Relaxed crystal structures

Cu4VSe4 (P-43m), relaxed in r2SCAN:
{"group": "P-43m", "cell": {"a": 5.578}, "sites": [["V", "1a", 0, 0, 0], ["Cu", "3d", 0.5, 0, 0], ["Cu", "1b", 0.5, 0.5, 0.5], ["Se", "4e", 0.2497, 0.2497, 0.2497]]}

CuCo2Se2 (P-4m2), relaxed in r2SCAN:
{"group": "P-4m2", "cell": {"a": 3.793, "c": 6.06}, "sites": [["Co", "1a", 0, 0, 0], ["Co", "1b", 0.5, 0.5, 0], ["Cu", "1d", 0, 0, 0.5], ["Se", "2g", 0, 0.5, 0.2528]]}

CuCoSe2 (Cm), relaxed in r2SCAN:
{"group": "Cm", "cell": {"a": 6.708, "b": 3.813, "c": 6.754, "beta": 109.03}, "sites": [["Cu", "2a", 0, 0, 0], ["Co", "2a", 0.4958, 0, 0.5081], ["Se", "2a", 0.1245, 0, 0.3776], ["Se", "2a", 0.627, 0, 0.8754]]}

CuCoSe2 (R3m), no spin, relaxed in r2SCAN:
{"group": "R3m", "cell": {"a": 3.833, "c": 17.871}, "sites": [["Cu", "3a", 0, 0, 0], ["Co", "3a", 0, 0, 0.4946], ["Se", "3a", 0, 0, 0.1325], ["Se", "3a", 0, 0, 0.6198]]}

Cu3Co3Se8 (R-3m), relaxed in r2SCAN:
{"group": "R-3m", "cell": {"a": 7.034, "c": 17.681}, "sites": [["Cu", "3a", 0, 0, 0], ["Cu", "6c", 0, 0, 0.3735], ["Co", "9d", 0.5, 0, 0.5], ["Se", "6c", 0, 0, 0.238], ["Se", "18h", 0.1536, 0.8464, 0.091]]}

Cu3Fe3Se8 (R-3m), relaxed in r2SCAN:
{"group": "R-3m", "cell": {"a": 7.236, "c": 17.988}, "sites": [["Cu", "3a", 0, 0, 0], ["Cu", "6c", 0, 0, 0.3755], ["Fe", "9d", 0.5, 0, 0.5], ["Se", "6c", 0, 0, 0.2436], ["Se", "18h", 0.1567, 0.8433, 0.0873]]}

Cu4Co5Se8 (P4/mmm), relaxed in r2SCAN:
{"group": "P4/mmm", "cell": {"a": 7.494, "c": 10.782}, "sites": [["Co", "8s", 0.2423, 0, 0.1198], ["Cu", "8t", 0.2452, 0.5, 0.3695], ["Co", "1c", 0.5, 0.5, 0], ["Co", "1b", 0, 0, 0.5], ["Se", "4i", 0, 0.5, 0.2339], ["Se", "4j", 0.2591, 0.2591, 0], ["Se", "2g", 0, 0, 0.2567], ["Se", "4k", 0.236, 0.236, 0.5], ["Se", "2h", 0.5, 0.5, 0.2308]]}

CuCoSe2 (P-42m), relaxed in r2SCAN:
{"group": "P-42m", "cell": {"a": 5.464, "c": 5.492}, "sites": [["Co", "1a", 0, 0, 0], ["Co", "1c", 0, 0, 0.5], ["Cu", "2e", 0.5, 0, 0], ["Se", "4n", 0.248, 0.248, 0.2579]]}

Cu3Co2Se4 (P-42m), relaxed in r2SCAN:
{"group": "P-42m", "cell": {"a": 5.527, "c": 5.591}, "sites": [["Co", "1a", 0, 0, 0], ["Co", "1c", 0, 0, 0.5], ["Cu", "2e", 0.5, 0, 0], ["Cu", "1b", 0.5, 0.5, 0.5], ["Se", "4n", 0.2489, 0.2489, 0.2549]]}

Cu3Co6Se8 (P-4m2), relaxed in r2SCAN:
{"group": "P-4m2", "cell": {"a": 7.792, "c": 5.515}, "sites": [["Co", "2g", 0, 0.5, 0.0146], ["Co", "4h", 0.2553, 0.2553, 0], ["Cu", "2g", 0, 0.5, 0.5072], ["Cu", "1d", 0, 0, 0.5], ["Se", "4j", 0.2463, 0, 0.2424], ["Se", "4k", 0.2542, 0.5, 0.2549]]}

Cu3Co6Se8 (R-3m), relaxed in r2SCAN:
{"group": "R-3m", "cell": {"a": 7.715, "c": 19.019}, "sites": [["Cu", "3b", 0, 0, 0.5], ["Cu", "6c", 0, 0, 0.1252], ["Co", "18h", 0.8324, 0.1676, 0.0427], ["Se", "6c", 0, 0, 0.2485], ["Se", "18h", 0.1736, 0.8264, 0.0829]]}

Cu5Co4Se8 (P-4m2), relaxed in r2SCAN:
{"group": "P-4m2", "cell": {"a": 7.786, "c": 5.545}, "sites": [["Co", "2g", 0, 0.5, 0.0114], ["Co", "2g", 0, 0.5, 0.4995], ["Cu", "4h", 0.2531, 0.2531, 0], ["Cu", "1d", 0, 0, 0.5], ["Se", "4j", 0.2516, 0, 0.2538], ["Se", "4k", 0.2478, 0.5, 0.2589]]}

Cu9Co8Se16 (I-42m), relaxed in r2SCAN:
{"group": "I-42m", "cell": {"a": 10.998, "c": 11.011}, "sites": [["Co", "8i", 0.2538, 0.2538, 0.2531], ["Co", "8i", 0.2503, 0.2503, 0.0001], ["Cu", "16j", 1.0011, 0.2514, 0.2525], ["Cu", "2a", 0, 0, 0], ["Se", "8i", 0.126, 0.126, 0.1227], ["Se", "8i", 0.126, 0.126, 0.6211], ["Se", "16j", 0.6275, 0.1252, 0.1206]]}

Cu9Co8Se16 (I-42m), relaxed in PBEsol:
{"group": "I-42m", "cell": {"a": 10.802, "c": 10.525}, "sites": [["Co", "8i", 0.2554, 0.2554, 0.2531], ["Co", "8i", 0.2556, 0.2556, 0.0022], ["Cu", "16j", 0.002, 0.2524, 0.2512], ["Cu", "2a", 0, 0, 0], ["Se", "8i", 0.1311, 0.1311, 0.1169], ["Se", "8i", 0.122, 0.122, 0.6203], ["Se", "16j", 0.6284, 0.1264, 0.1152]]}
